Relaxed structures: P3121 Te(10-10) on P4/nmm SrHCl(001)

4 cells of Te(10-10) on 6 of SrHCl(001), with [0001] along [110]; the film is strained by −2.9% and −3.0% in the plane and +4.5% along its normal. The learned potential PET-MAD placed the film on the substrate, for up to three pairs of terminations. DFT then relaxed up to 6 Å on each side of the interface, with the rest of the substrate held and the rest of the film rigid, and the same atoms of each slab alone.

The interface (Cl36H36Sr36Te72), relaxed in r2SCAN+rVV10:
180
Lattice="4.0846 4.0846 0 -12.2537 12.2537 0 0 0 57.6" pbc="T T F"
Cl -2.04 4.09 6.678
Cl 2.045 4.09 6.678
Cl -6.124 8.174 6.678
Cl -2.04 8.174 6.678
Cl -10.209 12.259 6.678
Cl -6.124 12.259 6.678
Sr 0.003 2.046 7.792
Sr -4.081 6.13 7.792
Sr 0.003 6.13 7.792
Sr -8.166 10.215 7.792
Sr -4.081 10.215 7.792
Sr -8.166 14.299 7.792
H 0.001 0.001 9.196
H -2.044 2.044 9.195
H 2.04 2.044 9.195
H -4.084 4.086 9.196
H 0.001 4.086 9.196
H -6.129 6.129 9.195
H -2.044 6.129 9.195
H -8.168 8.17 9.196
H -4.084 8.17 9.196
H -10.213 10.213 9.195
H -6.129 10.213 9.195
H -8.168 12.255 9.196
Sr -2.043 4.087 10.591
Sr 2.041 4.087 10.591
Sr -6.128 8.171 10.591
Sr -2.043 8.171 10.591
Sr -10.213 12.256 10.591
Sr -6.128 12.256 10.591
Cl 0 2.042 11.643
Cl -4.085 6.127 11.643
Cl 0 6.127 11.643
Cl -8.169 10.211 11.643
Cl -4.085 10.211 11.643
Cl -8.169 14.296 11.643
Cl -2.042 4.085 13.699
Cl 2.042 4.085 13.699
Cl -6.127 8.169 13.699
Cl -2.042 8.169 13.699
Cl -10.211 12.254 13.699
Cl -6.127 12.254 13.699
Sr 0 2.042 14.734
Sr -4.085 6.127 14.734
Sr 0 6.127 14.734
Sr -8.169 10.211 14.734
Sr -4.085 10.211 14.734
Sr -8.169 14.296 14.734
H 0 0 16.142
H -2.042 2.042 16.142
H 2.042 2.042 16.142
H -4.085 4.085 16.142
H 0 4.085 16.142
H -6.127 6.127 16.142
H -2.042 6.127 16.142
H -8.169 8.169 16.142
H -4.085 8.169 16.142
H -10.211 10.211 16.142
H -6.127 10.211 16.142
H -8.169 12.254 16.142
Sr -2.042 4.085 17.551
Sr 2.042 4.085 17.551
Sr -6.127 8.169 17.551
Sr -2.042 8.169 17.551
Sr -10.211 12.254 17.551
Sr -6.127 12.254 17.551
Cl 0 2.042 18.585
Cl -4.085 6.127 18.585
Cl 0 6.127 18.585
Cl -8.169 10.211 18.585
Cl -4.085 10.211 18.585
Cl -8.169 14.296 18.585
Cl -2.042 4.085 20.641
Cl 2.042 4.085 20.641
Cl -6.127 8.169 20.641
Cl -2.042 8.169 20.641
Cl -10.211 12.254 20.641
Cl -6.127 12.254 20.641
Sr 0.001 2.041 21.683
Sr -4.076 6.129 21.686
Sr 0.007 6.123 21.666
Sr -8.168 10.219 21.678
Sr -4.08 10.218 21.661
Sr -8.173 14.301 21.668
H 2.045 2.047 23.062
H -4.072 4.071 23.065
H 0.005 4.088 23.073
H 4.079 4.08 23.067
H -6.13 6.139 23.063
H -2.017 6.124 23.057
H 2.039 6.123 23.077
H -8.16 8.171 23.067
H -4.08 8.192 23.059
H -6.111 10.218 23.062
H -8.168 12.269 23.053
H -6.134 14.302 23.06
Sr -2.029 8.176 24.441
Sr -6.123 12.266 24.443
Sr -2.029 4.075 24.478
Sr 2.042 4.08 24.478
Sr -6.119 8.183 24.467
Sr -10.217 12.258 24.471
Cl -4.037 6.148 25.429
Cl 0.026 2.031 25.513
Cl -8.161 10.268 25.459
Cl -8.195 14.278 25.535
Cl -0.019 6.115 25.58
Cl -4.071 10.224 25.583
Te -11.229 11.928 28.364
Te -2.266 2.888 28.503
Te -8.178 8.756 28.59
Te -5.331 5.812 28.733
Te 1.783 4.25 29.321
Te -7.339 13.389 29.439
Te -1.352 7.224 29.623
Te -4.357 10.261 29.692
Te -10.013 13.344 30.419
Te -0.799 4.077 30.527
Te -7.05 10.258 30.663
Te -3.971 7.137 30.78
Te -3.836 4.2 32.547
Te -0.771 1.142 32.558
Te -6.947 7.291 32.559
Te -10.005 10.357 32.569
Te 0.08 5.653 33.608
Te -2.983 8.716 33.608
Te -6.046 11.78 33.608
Te -9.11 14.843 33.608
Te 0.525 2.482 34.669
Te -2.538 5.545 34.669
Te -5.602 8.608 34.669
Te -8.665 11.672 34.669
Te -2.367 2.668 36.592
Te -5.431 5.731 36.592
Te -8.494 8.795 36.592
Te -11.557 11.858 36.592
Te 1.612 4.121 37.648
Te -1.451 7.184 37.648
Te -4.515 10.248 37.648
Te -7.578 13.311 37.648
Te -1.006 4.013 38.709
Te -4.07 7.077 38.709
Te -7.133 10.14 38.709
Te -10.197 13.203 38.709
Te -0.836 1.136 40.632
Te -3.899 4.199 40.632
Te -6.962 7.263 40.632
Te -10.026 10.326 40.632
Te 0.08 5.653 41.688
Te -2.983 8.716 41.688
Te -6.046 11.78 41.688
Te -9.11 14.843 41.688
Te 0.525 2.482 42.749
Te -2.538 5.545 42.749
Te -5.602 8.608 42.749
Te -8.665 11.672 42.749
Te -2.367 2.668 44.672
Te -5.431 5.731 44.672
Te -8.494 8.795 44.672
Te -11.557 11.858 44.672
Te 1.612 4.121 45.728
Te -1.451 7.184 45.728
Te -4.515 10.248 45.728
Te -7.578 13.311 45.728
Te -1.028 3.966 46.792
Te -4.091 7.03 46.792
Te -7.155 10.093 46.792
Te -10.218 13.156 46.792
Te 3.091 5.011 48.825
Te 0.027 8.075 48.825
Te -3.036 11.138 48.825
Te -6.099 14.201 48.825
Te -0.096 5.445 49.956
Te -3.159 8.509 49.956
Te -6.222 11.572 49.956
Te -9.286 14.636 49.956
Te 0.346 2.204 50.934
Te -2.717 5.268 50.934
Te -5.781 8.331 50.934
Te -8.844 11.395 50.934

The strained slab of P3121 Te(10-10) alone (Te72), relaxed in r2SCAN+rVV10:
72
Lattice="4.0846 4.0846 0 -12.2537 12.2537 0 0 0 35.84" pbc="T T F"
Te -2.154 2.807 6.715
Te -5.218 5.872 6.715
Te -8.282 8.935 6.715
Te -11.344 11.999 6.715
Te 1.766 4.258 7.708
Te -1.297 7.322 7.709
Te -4.361 10.385 7.709
Te -7.424 13.449 7.71
Te -0.872 4.15 8.787
Te -3.935 7.213 8.787
Te -6.999 10.277 8.788
Te -10.062 13.34 8.788
Te -0.827 1.16 10.807
Te -3.89 4.223 10.807
Te -6.954 7.287 10.807
Te -10.018 10.35 10.807
Te 0.032 5.66 11.86
Te -3.032 8.724 11.86
Te -6.095 11.787 11.86
Te -9.159 14.851 11.86
Te 0.476 2.489 12.921
Te -2.587 5.552 12.921
Te -5.65 8.616 12.921
Te -8.714 11.679 12.921
Te -2.416 2.675 14.845
Te -5.479 5.739 14.845
Te -8.543 8.802 14.845
Te -11.606 11.866 14.845
Te 1.563 4.128 15.9
Te -1.5 7.192 15.9
Te -4.564 10.255 15.9
Te -7.627 13.319 15.9
Te -1.055 4.021 16.961
Te -4.119 7.084 16.961
Te -7.182 10.148 16.961
Te -10.245 13.211 16.961
Te -0.884 1.143 18.885
Te -3.948 4.207 18.885
Te -7.011 7.27 18.885
Te -10.075 10.334 18.885
Te 0.032 5.66 19.94
Te -3.032 8.724 19.94
Te -6.095 11.787 19.94
Te -9.159 14.851 19.94
Te 0.476 2.489 21.001
Te -2.587 5.552 21.001
Te -5.65 8.616 21.001
Te -8.714 11.679 21.001
Te -2.416 2.675 22.925
Te -5.479 5.739 22.925
Te -8.543 8.802 22.925
Te -11.606 11.866 22.925
Te 1.563 4.128 23.98
Te -1.5 7.192 23.98
Te -4.564 10.255 23.98
Te -7.627 13.319 23.98
Te -1.077 3.974 25.044
Te -4.14 7.037 25.044
Te -7.203 10.101 25.044
Te -10.267 13.164 25.044
Te 3.042 5.019 27.078
Te -0.021 8.082 27.078
Te -3.085 11.146 27.078
Te -6.148 14.209 27.078
Te -0.144 5.453 28.208
Te -3.208 8.516 28.208
Te -6.271 11.579 28.208
Te -9.335 14.643 28.208
Te 0.297 2.212 29.186
Te -2.766 5.275 29.186
Te -5.83 8.339 29.186
Te -8.893 11.402 29.186
